Relaxed structures from a DFT study of randomly placed Si vacancies in MoSi2 (I4/mmm); 3.2 per 100 lattice sites, or 5% of the Si sites

They can include metastable forms, forms that only their symmetry keeps from distorting, and reference structures, such as a clean host or a free molecule. Many lattices were held, and may come from another functional. Learned potentials proposed many of the starting structures, and made any amorphous part.

A periodic cell (63 Mo and 120 Si atoms), relaxed in PBEsol with the lattice free:
183
Lattice="-11.083 4.7534 3.9395 6.3351 9.5063 7.8845 1.5809 7.9184 -11.8204" pbc="T T T"
Mo 1.576 7.918 -11.808
Si 1.584 7.922 -9.179
Mo -3.168 9.506 -7.965
Mo -0.004 6.341 -7.869
Mo 0.011 9.51 -7.882
Mo -6.329 12.665 -7.861
Mo -0.001 12.68 -7.869
Si 1.571 7.934 -6.569
Si -7.901 11.084 -6.565
Si 1.576 11.091 -6.566
Si -1.595 14.257 -6.561
Si -1.691 8.017 -6.527
Si -4.656 11.002 -6.532
Si -1.683 10.998 -6.529
Si -0.018 6.339 -5.257
Si 3.171 9.52 -5.25
Si -6.316 12.678 -5.253
Si 0 12.68 -5.257
Si 3.249 12.749 -5.288
Si 3.252 15.791 -5.274
Si 6.248 15.778 -5.273
Si -3.169 6.379 -5.228
Si -6.279 9.501 -5.224
Si -0.062 9.504 -5.231
Si -3.173 12.638 -5.235
Mo 1.58 7.916 -3.952
Mo 1.59 11.097 -3.951
Mo -1.579 4.737 -3.949
Mo 1.573 4.739 -3.947
Mo -4.785 7.883 -3.915
Mo -1.562 7.874 -3.909
Mo -7.923 11.085 -3.934
Mo -4.784 11.122 -3.907
Mo -1.551 11.132 -3.911
Mo -7.908 14.259 -3.941
Mo -4.748 14.258 -3.93
Mo -1.594 14.283 -3.94
Mo 1.574 14.259 -3.935
Mo 4.75 14.259 -3.851
Mo -4.747 17.45 -3.887
Mo -1.579 17.437 -3.923
Si -3.17 9.493 -2.741
Si -6.336 15.894 -2.654
Si -0.021 3.156 -2.626
Si -3.243 6.253 -2.601
Si -0.025 6.331 -2.635
Si -9.504 9.496 -2.634
Si -6.323 9.483 -2.622
Si -0.005 9.506 -2.645
Si 3.163 9.503 -2.636
Si -6.326 12.666 -2.633
Si -3.166 12.673 -2.631
Si -0.011 12.669 -2.639
Si 3.159 12.667 -2.641
Si 0.003 15.847 -2.635
Si 6.337 15.849 -2.628
Si -3.181 15.864 -2.638
Si 3.158 15.854 -2.637
Si 1.579 4.749 -1.306
Si -1.636 4.751 -1.293
Si -7.923 7.888 -1.316
Si -4.743 7.864 -1.297
Si -1.601 7.92 -1.324
Si 1.578 7.903 -1.313
Si -7.918 11.084 -1.304
Si -4.738 11.074 -1.308
Si -1.593 11.078 -1.314
Si 1.581 11.088 -1.306
Si 4.765 11.086 -1.303
Si -4.753 14.273 -1.305
Si -1.58 14.263 -1.296
Si 1.583 14.257 -1.298
Si 4.752 14.255 -1.297
Si -1.593 17.434 -1.299
Si 1.577 17.423 -1.297
Si 4.756 17.423 -1.294
Si -4.817 17.495 -1.332
Si -1.596 20.59 -1.302
Mo 3.166 9.499 -0.082
Mo -3.133 3.142 0.025
Mo 0.003 3.17 0.001
Mo 0.007 6.335 -0.003
Mo -6.38 6.359 0.021
Mo -3.131 6.364 0.03
Mo 3.131 6.364 -0.03
Mo -6.338 9.504 0.01
Mo -3.161 9.506 -0.019
Mo 0.003 9.497 -0.007
Mo -6.338 12.674 -0.014
Mo -3.163 12.675 0.012
Mo 0.009 12.664 -0.006
Mo 3.17 12.664 -0.007
Mo -6.331 15.841 0.002
Mo 3.166 15.835 -0.001
Mo -3.167 15.851 0.001
Mo 0.003 15.85 0.002
Mo -3.163 19.011 0.022
Mo -0.006 19.009 0.007
Si -4.756 4.753 1.192
Si -1.59 1.599 1.308
Si -7.914 4.752 1.306
Si -1.582 4.758 1.306
Si 1.662 4.776 1.303
Si -7.899 7.918 1.315
Si -4.758 7.922 1.309
Si -1.576 7.918 1.304
Si 1.653 7.964 1.331
Si 1.65 11.025 1.332
Si 4.692 11.01 1.345
Si -7.908 11.078 1.309
Si -4.748 11.084 1.319
Si -1.58 11.087 1.315
Si -4.742 14.244 1.31
Si -1.588 14.247 1.311
Si 1.6 14.257 1.317
Si 4.735 14.252 1.316
Si -4.745 17.42 1.309
Si -1.565 17.432 1.317
Si 1.683 17.517 1.357
Si -6.33 3.189 2.631
Si -3.169 3.193 2.631
Si 0.02 3.191 2.632
Si -9.491 6.334 2.641
Si -6.322 6.331 2.631
Si -3.174 6.341 2.628
Si 0.023 6.34 2.624
Si -3.165 9.51 2.638
Si 0.055 9.503 2.645
Si 6.333 12.641 2.626
Si -6.319 12.656 2.634
Si -0.005 12.66 2.623
Si -3.163 15.845 2.639
Si -0.003 15.841 2.632
Si 3.176 6.382 2.675
Si -6.323 9.511 2.739
Si 3.174 12.61 2.65
Si -3.167 12.652 2.738
Si -3.172 19.009 2.651
Mo 1.555 4.724 3.91
Mo -4.746 4.763 3.931
Mo -7.946 7.897 3.917
Mo -4.708 7.892 3.926
Mo -1.565 7.924 3.943
Mo 1.575 7.926 3.939
Mo -4.749 11.089 3.913
Mo -1.535 11.052 3.922
Mo 1.582 14.243 3.858
Mo -4.773 14.287 3.909
Mo -1.556 14.277 3.913
Mo 1.564 11.115 3.956
Mo 4.777 11.112 3.974
Mo -4.749 17.418 3.953
Mo -1.583 17.42 3.951
Si -6.321 6.387 5.245
Si 0.065 6.351 5.238
Si 3.161 9.482 5.175
Si -3.206 9.553 5.229
Si -6.321 12.627 5.223
Si -9.496 6.34 5.253
Si 0.023 9.515 5.269
Si -0.001 12.704 5.263
Si 3.095 12.735 5.284
Si -3.166 15.752 5.253
Si 0.075 15.764 5.297
Si -7.858 7.98 6.547
Si -4.835 8.037 6.539
Si -4.709 11.138 6.517
Si -1.657 11.157 6.528
Si -1.59 7.941 6.563
Si 1.579 11.143 6.581
Si 4.73 11.078 6.569
Si -4.78 14.194 6.556
Si -1.578 14.205 6.566
Mo -0.004 9.499 7.878
Mo 3.17 9.509 7.884
Mo -0.036 12.645 7.905
Mo -6.328 12.669 7.869
Mo -3.178 15.833 7.895
Mo -3.188 12.676 7.961
Si -4.796 11.108 9.179
Si -1.568 11.097 9.183
Si 1.583 11.096 9.181
Si -4.776 14.247 9.198

A periodic cell (63 Mo and 120 Si atoms), relaxed in PBEsol with the lattice free:
183
Lattice="-11.0894 4.7569 3.9457 6.3238 9.4991 7.872 -1.5797 7.9277 -11.8234" pbc="T T T"
Mo -1.586 7.939 -11.803
Si -1.58 7.94 -9.175
Mo -3.17 9.522 -7.882
Mo 0.004 9.532 -7.882
Mo -6.312 9.564 -7.861
Mo -3.179 12.674 -7.886
Mo -0.007 12.69 -7.866
Mo -9.499 12.697 -7.785
Si -4.763 7.936 -6.579
Si -1.569 7.926 -6.568
Si -11.081 11.102 -6.552
Si -7.917 11.1 -6.569
Si -4.761 11.106 -6.57
Si -1.592 11.113 -6.573
Si -6.347 9.509 -5.255
Si -6.34 12.711 -5.253
Si -0.006 12.693 -5.252
Si -3.163 6.339 -5.246
Si -9.493 9.509 -5.242
Si -3.163 9.509 -5.245
Si 0.001 9.514 -5.249
Si -9.487 12.711 -5.24
Si -3.177 12.742 -5.231
Si -0.049 15.843 -5.234
Si 3.178 15.854 -5.245
Si 0.002 6.336 -5.13
Mo -1.615 4.706 -3.974
Mo -7.919 7.933 -3.957
Mo -1.62 7.962 -3.976
Mo -4.755 7.926 -3.942
Mo -11.09 11.103 -3.918
Mo -7.911 11.104 -3.934
Mo -4.748 11.096 -3.938
Mo -1.587 11.102 -3.942
Mo 1.575 11.105 -3.938
Mo -4.784 14.245 -3.91
Mo -1.559 14.232 -3.913
Mo -7.916 14.281 -3.925
Mo 1.577 14.278 -3.934
Mo -7.886 17.463 -3.856
Mo -4.769 17.47 -3.904
Si -3.118 6.333 -2.654
Si -0.001 9.449 -2.652
Si -3.167 15.852 -2.694
Si 0.008 3.207 -2.648
Si -6.339 6.332 -2.635
Si -9.515 9.517 -2.629
Si -6.335 9.506 -2.635
Si -3.163 9.5 -2.627
Si -9.513 12.68 -2.624
Si -6.331 12.693 -2.634
Si -3.165 12.692 -2.623
Si -0.019 12.697 -2.63
Si 3.162 12.679 -2.637
Si -9.496 15.864 -2.638
Si -6.313 15.859 -2.619
Si -0.079 15.917 -2.609
Si 3.147 15.853 -2.63
Si -0.129 18.919 -2.609
Si -6.296 19.038 -2.605
Si -1.495 4.835 -1.354
Si -1.486 7.812 -1.354
Si 1.502 7.812 -1.358
Si -4.757 4.746 -1.324
Si -11.076 7.903 -1.314
Si -7.935 7.915 -1.32
Si -4.747 7.901 -1.312
Si -7.929 11.09 -1.303
Si -4.754 11.089 -1.301
Si -1.582 11.077 -1.308
Si 1.569 11.072 -1.319
Si -7.928 14.264 -1.302
Si -4.753 14.268 -1.305
Si -1.603 14.33 -1.299
Si 1.567 14.266 -1.313
Si -7.92 17.448 -1.302
Si -4.68 17.442 -1.286
Si 1.511 17.439 -1.303
Mo -3.181 3.161 -0.007
Mo -0.004 3.154 0.001
Mo -3.179 6.322 -0.008
Mo -9.54 6.355 -0.03
Mo -6.317 6.361 -0.043
Mo -9.477 9.466 -0.033
Mo -6.338 9.504 0
Mo -3.167 9.491 -0.022
Mo 0.002 9.502 -0.009
Mo 3.153 9.488 -0.014
Mo -9.471 12.716 -0.032
Mo -6.336 12.671 -0.006
Mo -3.171 12.664 0.009
Mo -0.003 12.663 -0.011
Mo 3.157 12.665 -0.009
Mo -6.351 15.849 0.01
Mo -3.21 15.814 0.013
Mo 0.019 15.816 0.018
Mo 3.158 15.85 -0.012
Mo -6.349 19.029 0.019
Mo -3.21 19.053 0.032
Mo 0 6.321 0.078
Si -1.598 17.431 1.189
Si -1.609 1.588 1.312
Si -4.835 4.736 1.286
Si -1.598 4.744 1.295
Si 1.642 4.746 1.292
Si -7.919 7.871 1.298
Si -4.773 7.917 1.312
Si -1.596 7.911 1.299
Si 1.593 7.905 1.301
Si -7.97 11.075 1.294
Si -4.753 11.081 1.318
Si -1.599 11.09 1.304
Si 1.581 11.076 1.295
Si -7.927 14.251 1.311
Si -4.742 14.251 1.313
Si -1.603 14.25 1.307
Si 1.565 14.265 1.296
Si 4.755 14.264 1.306
Si -4.758 17.432 1.305
Si -6.396 3.176 2.631
Si -3.199 3.177 2.621
Si 0.006 3.182 2.633
Si -9.439 6.292 2.603
Si -6.411 6.267 2.599
Si -3.198 6.326 2.621
Si 0.008 6.325 2.634
Si -3.188 9.509 2.627
Si -0.006 9.5 2.622
Si 3.176 9.478 2.618
Si -9.582 9.57 2.591
Si -6.345 12.651 2.629
Si -0.008 12.666 2.627
Si 3.165 12.668 2.624
Si -6.337 15.83 2.633
Si -3.17 15.844 2.622
Si -0.03 15.841 2.618
Si -6.346 19.016 2.641
Si -6.346 9.504 2.716
Si -3.186 12.658 2.737
Mo -7.953 7.911 3.913
Mo -4.736 7.88 3.904
Mo -1.593 7.917 3.857
Mo 1.598 7.912 3.926
Mo -1.557 11.05 3.899
Mo -7.945 11.112 3.919
Mo -4.758 11.073 3.912
Mo 1.585 11.077 3.923
Mo 4.743 11.06 3.927
Mo 1.577 14.249 3.922
Mo -4.796 14.281 3.911
Mo -1.564 14.277 3.914
Mo -4.768 17.426 3.934
Mo -4.75 4.768 3.951
Si 3.153 6.344 5.249
Si -6.324 6.425 5.246
Si -3.193 9.52 5.233
Si 3.144 9.498 5.248
Si -6.293 12.614 5.221
Si -0.092 12.656 5.229
Si 3.158 12.662 5.241
Si -6.343 15.827 5.241
Si -3.171 15.76 5.229
Si -9.499 6.362 5.262
Si -3.105 6.424 5.287
Si -0.086 6.428 5.282
Si -0.065 9.434 5.261
Si -7.837 11.028 6.542
Si -1.645 11.049 6.541
Si -4.682 11.154 6.535
Si -4.724 14.187 6.537
Si -7.837 8.02 6.553
Si -4.715 7.981 6.567
Si 1.536 11.086 6.557
Si 4.755 11.095 6.559
Si -1.604 14.245 6.625
Mo -0.049 9.5 7.798
Mo -0.007 12.636 7.833
Mo 3.158 9.506 7.869
Mo -6.34 12.673 7.899
Mo -3.158 12.676 7.957
Si -1.563 11.123 9.206
Si -4.714 14.266 9.176
Si -3.114 12.751 10.496

A periodic cell (63 Mo and 120 Si atoms), relaxed in PBEsol with the lattice free:
183
Lattice="-4.7541 -4.7461 11.8137 -9.507 9.5059 0.0061 -6.3305 -9.5032 -7.877" pbc="T T T"
Si -7.906 -7.906 -6.565
Si -11.169 -4.661 -6.533
Si -14.161 -1.652 -6.534
Si -9.506 -6.326 -5.249
Si -9.543 -3.162 -5.231
Si -15.832 0.005 -5.244
Si -12.664 -0.037 -5.235
Si -6.334 -6.333 -5.136
Mo -7.958 -7.95 -3.966
Mo -7.943 -4.718 -3.959
Mo -4.715 -4.721 -3.964
Mo -7.94 -1.609 -3.954
Mo -14.223 1.562 -3.953
Mo -11.052 -4.78 -3.91
Mo -11.051 -1.552 -3.906
Mo -14.287 -1.546 -3.91
Mo -11.083 1.592 -3.938
Si -12.667 -3.16 -2.732
Si -6.334 -3.167 -2.653
Si -9.496 -9.493 -2.624
Si -12.681 -6.329 -2.623
Si -9.456 -6.322 -2.638
Si -15.842 -3.171 -2.629
Si -9.493 -3.164 -2.613
Si -3.179 -3.167 -2.618
Si -15.832 0.045 -2.643
Si -12.671 0.003 -2.624
Si -9.455 -0.006 -2.638
Si -12.721 3.17 -2.64
Si -9.483 3.167 -2.625
Si -4.845 -4.827 -1.351
Si -11.081 -7.913 -1.304
Si -7.831 -7.828 -1.343
Si -14.242 -4.753 -1.316
Si -7.825 -4.82 -1.343
Si -11.082 -4.744 -1.315
Si -17.417 -1.562 -1.299
Si -14.245 -1.576 -1.314
Si -11.081 -1.581 -1.312
Si -1.594 -1.574 -1.308
Si -7.828 -1.515 -1.34
Si -4.845 -1.517 -1.346
Si -7.849 1.503 -1.335
Si -4.827 1.512 -1.338
Si -11.085 1.583 -1.306
Si -14.336 1.668 -1.335
Si -11.101 4.744 -1.302
Si -7.914 4.747 -1.31
Mo -15.843 -3.17 -0.083
Mo -12.66 -9.497 0.007
Mo -9.493 -9.499 0
Mo -15.821 -6.322 0.01
Mo -12.674 -6.331 0.006
Mo -9.508 -6.334 0.012
Mo -12.666 -3.168 -0.016
Mo -9.487 -3.169 -0.002
Mo -6.329 -3.169 0.016
Mo -3.178 -3.167 -0.006
Mo -15.843 0.004 0.008
Mo -12.682 0.004 0.006
Mo -9.506 0.004 0.02
Mo -3.167 0 0.005
Mo -0.005 -0.004 -0.002
Mo -12.667 3.172 0.009
Mo -9.495 3.17 0.004
Mo -6.338 3.171 0.002
Mo -3.183 3.167 -0.002
Mo -9.516 6.339 0.001
Mo -6.333 -6.334 0.089
Mo -6.331 0.003 0.084
Si -11.072 -11.089 1.309
Si -14.254 -7.897 1.314
Si -11.085 -7.911 1.305
Si -7.917 -7.933 1.307
Si -17.356 -4.672 1.341
Si -14.336 -4.686 1.336
Si -11.096 -4.733 1.304
Si -7.925 -4.743 1.303
Si -4.738 -4.749 1.303
Si -17.341 -1.667 1.344
Si -14.335 -1.671 1.337
Si -11.091 -1.584 1.303
Si -7.933 -1.579 1.31
Si -4.746 -1.587 1.301
Si -1.574 -1.592 1.302
Si -14.254 1.573 1.31
Si -11.079 1.577 1.324
Si -7.928 1.592 1.314
Si -4.755 1.607 1.307
Si -11.078 4.759 1.305
Si -7.834 4.844 1.34
Si -12.679 -9.503 2.637
Si -9.494 -9.509 2.632
Si -15.844 -6.273 2.65
Si -12.682 -6.317 2.634
Si -9.502 -6.33 2.639
Si -6.331 -6.334 2.64
Si -12.726 -3.156 2.649
Si -9.5 -3.158 2.638
Si -6.339 -3.161 2.642
Si -3.167 -3.167 2.634
Si -12.688 -0.008 2.624
Si -6.339 0 2.64
Si -3.166 0.012 2.633
Si -9.496 3.188 2.626
Si -9.447 6.343 2.648
Si -18.956 -3.162 2.657
Si -15.838 -0.05 2.653
Si -9.482 -0.019 2.72
Si -12.654 3.148 2.653
Si -6.349 3.215 2.653
Mo -11.096 -11.084 3.944
Mo -14.251 -7.918 3.93
Mo -11.089 -7.913 3.927
Mo -7.916 -7.916 3.942
Mo -7.918 -4.754 3.94
Mo -4.74 -4.754 3.948
Mo -11.084 -4.739 3.948
Mo -11.11 -1.592 3.908
Mo -7.881 -1.62 3.919
Mo -4.742 -1.58 3.946
Mo -1.593 -1.588 3.933
Mo -14.26 1.587 3.947
Mo -11.075 1.574 3.894
Mo -7.911 1.608 3.928
Mo -4.764 1.587 3.949
Mo -11.095 4.762 3.932
Mo -17.454 -4.766 3.964
Mo -14.229 -4.78 3.967
Mo -17.454 -1.547 3.968
Mo -14.225 -1.547 3.967
Mo -7.955 4.723 3.964
Si -15.841 -3.173 5.142
Si -9.518 -6.319 5.249
Si -6.326 -6.339 5.249
Si -9.52 -3.106 5.243
Si -6.4 0.007 5.243
Si -9.518 3.134 5.249
Si -12.68 -9.501 5.252
Si -9.508 -9.52 5.25
Si -15.915 -6.406 5.277
Si -12.681 -6.316 5.26
Si -19.009 -3.163 5.262
Si -12.662 -3.162 5.259
Si -6.34 -3.163 5.251
Si -3.156 -3.171 5.252
Si -15.832 0.002 5.252
Si -12.628 0.01 5.251
Si -12.607 3.115 5.277
Si -7.995 -1.525 6.545
Si -11.09 -7.914 6.57
Si -7.926 -7.916 6.571
Si -14.271 -4.738 6.555
Si -7.93 -4.739 6.566
Si -4.751 -4.75 6.569
Si -17.41 -1.588 6.568
Si -14.249 -1.594 6.559
Si -4.762 -1.571 6.57
Si -11.072 -1.521 6.566
Si -14.191 1.593 6.589
Si -7.983 1.566 6.571
Si -11.095 4.693 6.586
Si -11.088 -4.741 6.674
Mo -9.475 -6.359 7.848
Mo -9.476 -3.135 7.85
Mo -6.339 -6.33 7.877
Mo -6.34 -3.156 7.875
Mo -3.177 -3.154 7.87
Mo -12.702 -3.135 7.851
Mo -15.831 0.01 7.886
Mo -12.688 -0.012 7.896
Mo -9.522 0.025 7.93
Mo -12.71 3.225 7.907
Si -11.111 1.623 9.107
Si -7.981 -4.746 9.167
Si -4.739 -4.739 9.187
Si -11.094 -1.639 9.168
Si -7.948 -1.563 9.172
Si -14.248 1.597 9.185
Si -6.357 -3.163 10.511
Si -9.518 -0.002 10.487
Si -12.669 3.18 10.504
Mo -11.092 1.587 11.716
